Relaxed structures from a DFT study of interstitial H in amorphous InGaZnO4

They can include metastable forms and reference structures, such as a clean host or a free molecule. Learned potentials proposed many of the starting structures, and made any amorphous part.

A periodic cell (Ga24HIn24O96Zn24, charge -1), relaxed in r2SCAN:
169
Lattice="12.9342 0 0 0 12.9342 0 0 0 12.9342" pbc="T T T"
O 1.126 1.361 0.029
O 0.476 11.277 0.107
O 12.067 3.244 0.225
O 11.567 8.581 0.216
O 5.426 10.953 0.227
O 1.991 4.366 0.257
In 7.677 8.862 0.302
In 10.165 11.855 0.299
In 10.19 4.064 0.612
H 6.445 0.499 0.837
O 8.223 5.244 0.786
Zn 3.851 3.747 0.869
O 0.946 6.922 0.907
O 8.785 2.513 0.95
Zn 7.078 3.633 1.041
O 10.84 6.061 0.968
O 2.691 9.54 1.101
Zn 6.96 11.789 1.105
O 10.995 0.364 1.474
Zn 2.215 1.291 1.608
Zn 12.154 1.938 1.649
O 4.592 7.5 1.599
Ga 1.6 10.963 1.558
Ga 10.761 8.88 1.844
In 4.679 9.775 1.755
O 2.809 12.37 1.787
O 9.055 8.137 1.859
Zn 12.447 6.299 2.041
In 2.49 7.612 1.998
O 6.703 9.568 2.072
Ga 8.833 6.322 2.151
O 10.512 10.652 2.236
O 5.646 3.921 2.334
O 8.136 12.516 2.41
O 3.102 2.773 2.545
In 9.369 1.311 2.7
O 10.727 2.998 2.701
O 0.481 0.974 2.778
In 5.246 5.902 2.941
Zn 11.972 12.236 2.884
O 0.471 10.9 3.003
O 11.81 7.962 3.084
O 5.247 0.451 3.187
O 3.072 5.888 3.206
O 7.223 6.554 3.23
Zn 4.977 2.387 3.31
O 0.031 4.935 3.283
Ga 3.717 12.389 3.382
In 1.912 4.144 3.587
Zn 7.377 8.606 3.57
O 9.713 5.77 3.698
O 4.149 10.622 3.685
O 2.259 8.636 3.761
Ga 6.934 12.84 3.863
O 10.461 12.918 4.141
O 7.761 1.53 4.185
In 11.276 4.213 4.295
In 0.314 9.224 4.292
In 9.611 10.937 4.309
Ga 0.971 1.045 4.521
O 7.471 11.205 4.593
O 2.75 0.362 4.7
O 8.996 8.837 4.716
In 10.633 7.491 4.832
Zn 7.889 5.55 4.867
O 1.009 2.814 4.966
Zn 2.325 6.723 5.033
O 5.414 5.916 5.134
Ga 3.29 9.592 5.09
O 11.472 9.835 5.15
O 6.195 8.812 5.199
O 5.077 2.747 5.299
O 0.495 7.305 5.315
O 12.835 0.115 5.673
O 2.769 4.764 5.686
O 5.941 12.832 5.843
O 11.019 2.811 5.872
O 8.058 3.925 5.89
Ga 4.592 4.463 5.924
O 11.036 5.635 5.923
Ga 6.19 10.779 5.871
O 3.5 7.936 5.959
O 1.625 10.081 6.007
In 7.104 2.022 6.096
Ga 5.251 7.541 6.147
In 10.789 0.639 6.166
In 4.142 0.893 6.245
O 4.395 10.524 6.344
Zn 7.942 8.522 6.391
O 7.971 6.597 6.506
O 9.969 11.505 6.469
Zn 1.01 11.892 6.616
Ga 9.603 3.525 6.832
In 1.468 3.428 6.883
In 12.622 6.501 7.009
O 10.869 8.031 7.011
Ga 11.098 9.965 6.996
O 8.972 1.706 7.117
O 7.249 10.101 7.321
O 2.743 12.535 7.445
O 3.28 2.428 7.532
O 5.375 4.599 7.613
Zn 9.67 6.568 7.674
Ga 1.21 9.37 7.734
O 5.862 1.665 7.931
O 12.724 10.68 7.855
Zn 8.671 11.297 7.894
O 0.649 1.843 8.004
O 0.571 4.899 7.951
O 5.619 7.629 7.97
Ga 3.703 11.038 7.985
O 9.715 4.674 8.309
O 0.652 7.779 8.311
In 6.935 6.018 8.392
O 10.992 0.484 8.5
Ga 4.8 3.077 8.456
Zn 2.188 1.002 8.717
O 2.615 9.822 8.807
O 10.215 10.229 8.76
O 8.408 7.523 8.867
O 5.207 11.325 8.926
Zn 9.152 1.214 9.017
Zn 6.056 0.121 9.059
In 6.165 9.332 9.111
O 7.987 12.609 9.091
Ga 12.304 1.601 9.276
In 11.603 11.606 9.569
Zn 0.416 4.43 9.796
O 11.764 3.226 9.907
Ga 10.066 4.02 10.043
Zn 0.081 7.538 10.122
In 9.486 8.731 10.13
O 0.051 0.096 10.23
O 4.426 3.366 10.177
O 8.959 2.602 10.264
O 7.011 5.271 10.286
O 7.729 9.885 10.347
O 2.984 0.709 10.376
O 11.162 7.522 10.499
O 1.504 3.087 10.757
O 4.844 9.427 10.781
O 0.558 5.9 11.026
O 0.718 9.17 10.984
In 2.778 9.178 10.961
Ga 3.197 2.374 11.104
In 7.878 11.804 11.067
O 5.905 12.715 11.086
Zn 5.818 4.18 11.281
Ga 4.788 11.226 11.441
O 9.991 5.083 11.547
O 11.092 10.831 11.485
O 2.957 11.196 11.563
In 1.526 12.685 11.689
O 9.266 0.191 11.788
Zn 7.916 6.104 11.778
Zn 8.453 1.928 12.011
O 3.118 7.243 11.964
O 9.045 7.748 12.009
O 6.678 2.756 12.247
Ga 10.721 6.902 12.203
Ga 12.508 9.854 12.225
O 6.46 7.456 12.339
Ga 1.713 6.03 12.41
Ga 0.784 3.124 12.46
Zn 5.594 1.164 12.611
Ga 4.807 6.876 12.701
O 3.875 2.045 12.779
O 4.874 5.061 12.794
O 8.345 10.813 12.928

A periodic cell (Ga24HIn24O96Zn24, charge -1), relaxed in HSE06:
169
Lattice="12.9342 0 0 0 12.9342 0 0 0 12.9342" pbc="T T T"
O 1.136 1.369 0.024
O 0.496 11.27 0.111
O 12.062 3.236 0.229
O 1.978 4.383 0.243
O 11.566 8.6 0.229
In 7.69 8.844 0.333
O 5.379 10.997 0.294
In 10.132 11.843 0.305
In 10.195 4.075 0.586
H 6.448 0.553 0.828
O 8.235 5.253 0.787
O 8.804 2.533 0.944
Zn 3.827 3.754 0.854
O 10.862 6.052 0.95
O 0.97 6.917 0.919
Zn 7.083 3.644 1.03
O 2.706 9.536 1.135
Zn 6.95 11.837 1.071
O 10.973 0.343 1.475
Zn 2.179 1.291 1.631
O 4.58 7.478 1.613
Ga 1.605 10.955 1.566
Zn 12.12 1.928 1.653
In 4.685 9.76 1.78
O 2.785 12.377 1.811
O 9.067 8.111 1.859
Ga 10.763 8.876 1.857
Zn 12.457 6.289 2.04
In 2.494 7.611 2.015
O 6.69 9.512 2.074
Ga 8.817 6.308 2.17
O 10.479 10.64 2.246
O 5.641 3.93 2.329
O 8.116 12.543 2.392
O 3.08 2.788 2.545
In 9.362 1.311 2.696
O 10.714 2.984 2.716
O 0.458 0.979 2.792
Zn 11.956 12.222 2.88
In 5.238 5.892 2.951
O 0.453 10.874 2.991
O 11.805 7.954 3.096
O 5.247 0.455 3.194
O 3.067 5.884 3.22
O 7.214 6.53 3.241
Zn 4.959 2.398 3.306
O 0.024 4.916 3.291
Ga 3.723 12.39 3.38
In 1.907 4.15 3.603
Zn 7.375 8.583 3.581
O 9.709 5.765 3.707
O 4.139 10.622 3.679
O 2.253 8.637 3.766
Ga 6.937 12.847 3.856
O 10.445 12.898 4.147
O 7.77 1.524 4.192
In 11.262 4.21 4.29
In 0.313 9.215 4.294
In 9.615 10.925 4.334
Ga 0.972 1.052 4.525
O 7.477 11.221 4.595
O 2.754 0.37 4.691
O 9.005 8.832 4.715
In 10.635 7.489 4.832
Zn 7.889 5.534 4.884
O 1.042 2.811 4.982
Zn 2.342 6.722 5.047
O 5.398 5.924 5.137
Ga 3.285 9.592 5.086
O 6.205 8.812 5.207
O 11.483 9.833 5.155
O 5.08 2.755 5.298
O 0.512 7.306 5.317
O 12.834 0.13 5.678
O 2.775 4.761 5.696
O 5.932 12.842 5.846
O 11.008 2.802 5.852
O 8.06 3.903 5.901
Ga 4.596 4.467 5.93
O 11.051 5.647 5.91
Ga 6.199 10.784 5.872
O 3.512 7.945 5.958
O 1.626 10.078 6.011
In 7.107 2.01 6.093
In 10.787 0.629 6.154
In 4.14 0.9 6.221
Ga 5.257 7.549 6.152
O 4.399 10.525 6.318
Zn 7.947 8.514 6.387
O 7.947 6.587 6.517
O 9.984 11.491 6.481
Zn 0.995 11.884 6.61
Ga 9.602 3.491 6.832
In 1.487 3.425 6.891
In 12.636 6.5 6.993
O 10.863 8.025 6.996
Ga 11.108 9.952 7.001
O 8.981 1.678 7.103
O 7.261 10.1 7.31
O 2.74 12.535 7.421
O 3.301 2.417 7.517
O 5.368 4.612 7.617
Zn 9.675 6.523 7.643
Ga 1.212 9.37 7.736
O 5.896 1.681 7.933
O 0.585 4.903 7.929
O 12.728 10.676 7.859
Ga 3.696 11.04 7.95
Zn 8.686 11.273 7.913
O 0.67 1.86 8.021
O 5.633 7.663 7.976
O 9.751 4.635 8.297
O 0.626 7.79 8.301
Ga 4.816 3.075 8.442
In 6.918 6.045 8.41
O 11.008 0.481 8.504
Zn 2.206 0.988 8.704
O 2.625 9.823 8.795
O 10.24 10.216 8.775
O 5.216 11.335 8.847
O 8.453 7.46 8.871
Zn 6.073 0.112 9.039
Zn 9.162 1.205 9.008
In 6.138 9.382 9.099
O 8.001 12.601 9.097
Ga 12.318 1.599 9.277
In 11.606 11.606 9.572
Zn 0.437 4.436 9.782
O 11.786 3.223 9.908
Ga 10.089 4.009 10.041
Zn 0.081 7.554 10.125
In 9.479 8.704 10.111
O 0.052 0.088 10.228
O 4.42 3.346 10.157
O 8.997 2.585 10.267
O 6.978 5.293 10.289
O 7.746 9.888 10.283
O 2.959 0.709 10.384
O 11.169 7.553 10.531
O 1.502 3.095 10.766
O 4.842 9.482 10.779
O 0.596 5.917 11
O 0.73 9.177 10.997
In 2.782 9.199 10.953
Ga 3.184 2.374 11.094
In 7.869 11.781 11.054
O 5.901 12.682 11.081
Zn 5.789 4.182 11.271
O 9.996 5.083 11.535
O 11.112 10.87 11.503
Ga 4.768 11.24 11.508
O 2.941 11.204 11.574
In 1.51 12.69 11.695
O 9.215 0.166 11.818
Zn 7.901 6.12 11.771
Zn 8.457 1.93 12.012
O 3.127 7.269 11.959
O 9.036 7.757 12.005
O 6.685 2.774 12.234
Ga 10.71 6.916 12.213
Ga 12.509 9.864 12.23
Ga 1.722 6.05 12.4
O 6.449 7.479 12.356
Ga 0.78 3.13 12.464
Zn 5.593 1.186 12.576
Ga 4.804 6.881 12.71
O 3.879 2.065 12.757
O 4.857 5.072 12.784
O 8.313 10.795 12.917
